Relaxed structures: R-3m Y2C(0001) on Fm-3m Cu(111)

4 cells of Y2C(0001) on 9 of Cu(111), with [11-20] along [10-1]; the film is strained by +4.9% and +4.9% in the plane and −4.0% along its normal. The learned potential PET-MAD placed the film on the substrate, for up to three pairs of terminations. DFT then relaxed up to 6 Å on each side of the interface, with the rest of the substrate held and the rest of the film rigid, and the same atoms of each slab alone.

The interface (8 C, 54 Cu and 16 Y atoms), relaxed in r2SCAN+rVV10:
78
Lattice="7.5718 0 0 -3.7859 6.5574 0 0 0 34.56" pbc="T T F"
Cu 1.262 0.724 6.633
Cu 3.786 0.724 6.633
Cu 6.31 0.724 6.633
Cu 0.001 2.909 6.633
Cu 2.524 2.909 6.633
Cu 5.048 2.909 6.633
Cu -1.261 5.095 6.633
Cu 1.262 5.095 6.633
Cu 3.786 5.095 6.633
Cu 0 1.452 8.661
Cu 2.524 1.452 8.661
Cu 5.048 1.452 8.661
Cu -1.262 3.638 8.661
Cu 1.262 3.638 8.661
Cu 3.786 3.638 8.661
Cu -2.524 5.824 8.661
Cu 0 5.824 8.661
Cu 2.524 5.824 8.661
Cu 0.005 0.002 10.694
Cu 2.529 0.002 10.694
Cu 5.053 0.002 10.694
Cu -1.257 2.188 10.694
Cu 1.267 2.188 10.694
Cu 3.791 2.188 10.694
Cu -2.519 4.374 10.694
Cu 0.005 4.374 10.694
Cu 2.529 4.374 10.694
Cu 3.787 0.746 12.738
Cu 0.001 2.912 12.744
Cu 2.53 2.918 12.75
Cu -1.269 5.106 12.729
Cu 1.271 5.106 12.728
Cu 1.259 0.737 12.764
Cu 6.315 0.738 12.762
Cu 5.044 2.918 12.75
Cu 3.788 5.105 12.757
Cu 0 5.846 14.719
Cu 0.001 1.464 14.849
Cu 2.527 1.474 14.818
Cu 5.048 1.474 14.816
Cu -1.272 3.643 14.766
Cu 1.273 3.643 14.761
Cu 3.788 3.647 14.83
Cu -2.531 5.836 14.808
Cu 2.533 5.837 14.801
Cu 0.001 4.403 16.708
Cu -1.235 6.542 16.81
Cu 1.233 6.54 16.8
Cu -1.261 2.223 16.923
Cu 1.26 2.226 16.917
Cu -2.493 4.388 16.887
Cu 2.489 4.388 16.87
Cu 3.785 2.18 16.966
Cu 3.781 6.555 16.961
Y 1.836 0.74 19.422
Y 5.646 0.741 19.422
Y -0.046 3.997 19.414
Y 3.743 4.014 19.43
C -0.044 1.83 20.767
C 3.742 1.827 20.759
C -1.933 5.103 20.759
C 1.845 5.104 20.758
Y -0.043 6.195 22.044
Y 1.849 2.921 22.052
Y 5.637 2.92 22.054
Y 3.743 6.197 22.053
Y -0.033 1.821 25.358
Y 3.753 1.821 25.358
Y -1.926 5.1 25.358
Y 1.86 5.1 25.358
C 1.854 2.913 26.724
C 5.64 2.913 26.724
C -0.039 6.192 26.724
C 3.747 6.192 26.724
Y 1.855 0.727 27.925
Y 5.641 0.727 27.925
Y -0.038 4.006 27.925
Y 3.748 4.006 27.925

The strained slab of R-3m Y2C(0001) alone (8 C and 16 Y atoms), relaxed in r2SCAN+rVV10:
24
Lattice="7.5718 0 0 -3.7859 6.5574 0 0 0 21.6" pbc="T T F"
Y 1.843 0.742 6.631
Y 5.628 0.742 6.631
Y -0.05 4.021 6.631
Y 3.735 4.021 6.631
C -0.046 1.833 7.744
C 3.74 1.833 7.744
C -1.939 5.111 7.744
C 1.847 5.111 7.744
Y 1.847 2.925 9.206
Y 5.633 2.925 9.206
Y -0.046 6.204 9.206
Y 3.74 6.204 9.206
Y -0.032 1.825 12.47
Y 3.754 1.825 12.47
Y -1.925 5.104 12.47
Y 1.861 5.104 12.47
C 1.856 2.917 13.836
C 5.641 2.917 13.836
C -0.037 6.196 13.836
C 3.749 6.196 13.836
Y 1.857 0.731 15.037
Y 5.642 0.731 15.037
Y -0.036 4.01 15.037
Y 3.749 4.01 15.037
